Relaxed crystal structures

VNiSb (F-43m), relaxed in r2SCAN+rVV10:
{"group": "F-43m", "cell": {"a": 5.845}, "sites": [["V", "4a", 0, 0, 0], ["Sb", "4b", 0.5, 0.5, 0.5], ["Ni", "4c", 0.25, 0.25, 0.25]]}

VNi8 (I4/mmm), relaxed in r2SCAN+rVV10:
{"group": "I4/mmm", "cell": {"a": 7.389, "c": 3.471}, "sites": [["V", "2a", 0, 0, 0], ["Ni", "8h", 0.3347, 0.3347, 0], ["Ni", "8i", 0.3327, 0, 0]]}

VFeNi6 (Fm-3m), relaxed in r2SCAN+rVV10:
{"group": "Fm-3m", "cell": {"a": 7.013}, "sites": [["V", "4a", 0, 0, 0], ["Fe", "4b", 0.5, 0.5, 0.5], ["Ni", "24d", 0, 0.25, 0.25]]}

VPt3 (Pm-3m), relaxed in r2SCAN+rVV10:
{"group": "Pm-3m", "cell": {"a": 3.884}, "sites": [["V", "1a", 0, 0, 0], ["Pt", "3c", 0, 0.5, 0.5]]}

VMnNi6 (Fm-3m), relaxed in r2SCAN+rVV10:
{"group": "Fm-3m", "cell": {"a": 7.049}, "sites": [["V", "4a", 0, 0, 0], ["Mn", "4b", 0.5, 0.5, 0.5], ["Ni", "24d", 0, 0.25, 0.25]]}

VMnNi6 (Cmmm), relaxed in r2SCAN+rVV10:
{"group": "Cmmm", "cell": {"a": 7.064, "b": 4.959, "c": 4.973}, "sites": [["V", "2a", 0, 0, 0], ["Mn", "2c", 0.5, 0, 0.5], ["Ni", "2b", 0.5, 0, 0], ["Ni", "2d", 0, 0, 0.5], ["Ni", "8m", 0.25, 0.25, 0.2478]]}

VNiPd2 (P4/mmm), relaxed in r2SCAN:
{"group": "P4/mmm", "cell": {"a": 3.805, "c": 3.714}, "sites": [["V", "1a", 0, 0, 0], ["Ni", "1c", 0.5, 0.5, 0], ["Pd", "2e", 0, 0.5, 0.5]]}

V4Ni5Sb5 (I-4), relaxed in r2SCAN+rVV10:
{"group": "I-4", "cell": {"a": 9.176, "c": 5.81}, "sites": [["V", "8g", 0.4015, 0.2011, 0.0052], ["Ni", "8g", 0.2037, 0.1095, 0.2674], ["Ni", "2c", 0, 0.5, 0.25], ["Sb", "8g", 0.2918, 0.9104, -0.0034], ["Sb", "2b", 0, 0, 0.5]]}

VFe3Ni4 (I4/mmm), relaxed in r2SCAN+rVV10:
{"group": "I4/mmm", "cell": {"a": 4.983, "c": 7.21}, "sites": [["V", "2a", 0, 0, 0], ["Fe", "2b", 0, 0, 0.5], ["Fe", "4c", 0, 0.5, 0], ["Ni", "8f", 0.25, 0.25, 0.25]]}

VFe2Ni (F-43m), relaxed in r2SCAN:
{"group": "F-43m", "cell": {"a": 5.751}, "sites": [["V", "4a", 0, 0, 0], ["Fe", "4b", 0.5, 0.5, 0.5], ["Fe", "4c", 0.25, 0.25, 0.25], ["Ni", "4d", 0.75, 0.75, 0.75]]}

VFe3Ni4 (Cmmm), relaxed in r2SCAN+rVV10:
{"group": "Cmmm", "cell": {"a": 9.958, "b": 7.174, "c": 2.495}, "sites": [["V", "2a", 0, 0, 0], ["Fe", "2b", 0.5, 0, 0], ["Fe", "4g", 0.2483, 0, 0], ["Ni", "8q", 0.1259, 0.2525, 0.5]]}

VFe3Ni4 (Fmmm), relaxed in r2SCAN+rVV10:
{"group": "Fmmm", "cell": {"a": 10.01, "b": 9.951, "c": 7.185}, "sites": [["V", "8g", 0.1299, 0, 0], ["Fe", "8g", 0.3756, 0, 0], ["Fe", "16o", 0.1246, 0.2505, 0], ["Ni", "16m", 0, 0.1251, 0.2491], ["Ni", "16k", 0.25, 0.1258, 0.25]]}

VFeNi2 (Pmmm), relaxed in r2SCAN:
{"group": "Pmmm", "cell": {"a": 2.507, "b": 3.629, "c": 4.982}, "sites": [["V", "1a", 0, 0, 0], ["Fe", "1c", 0, 0, 0.5], ["Ni", "2t", 0.5, 0.5, 0.2531]]}

VMnNi6 (P4/mmm), relaxed in r2SCAN+rVV10:
{"group": "P4/mmm", "cell": {"a": 4.996, "c": 3.493}, "sites": [["V", "1a", 0, 0, 0], ["Mn", "1c", 0.5, 0.5, 0], ["Ni", "2f", 0, 0.5, 0], ["Ni", "4k", 0.2448, 0.2448, 0.5]]}

VFeNi6 (P4/mmm), relaxed in r2SCAN+rVV10:
{"group": "P4/mmm", "cell": {"a": 4.957, "c": 3.497}, "sites": [["V", "1a", 0, 0, 0], ["Fe", "1c", 0.5, 0.5, 0], ["Ni", "2f", 0, 0.5, 0], ["Ni", "4k", 0.2483, 0.2483, 0.5]]}

VMnNi6 (P4/mmm), relaxed in r2SCAN+rVV10:
{"group": "P4/mmm", "cell": {"a": 3.506, "c": 7.106}, "sites": [["V", "1a", 0, 0, 0], ["Ni", "1c", 0.5, 0.5, 0], ["Mn", "1d", 0.5, 0.5, 0.5], ["Ni", "1b", 0, 0, 0.5], ["Ni", "4i", 0, 0.5, 0.2443]]}
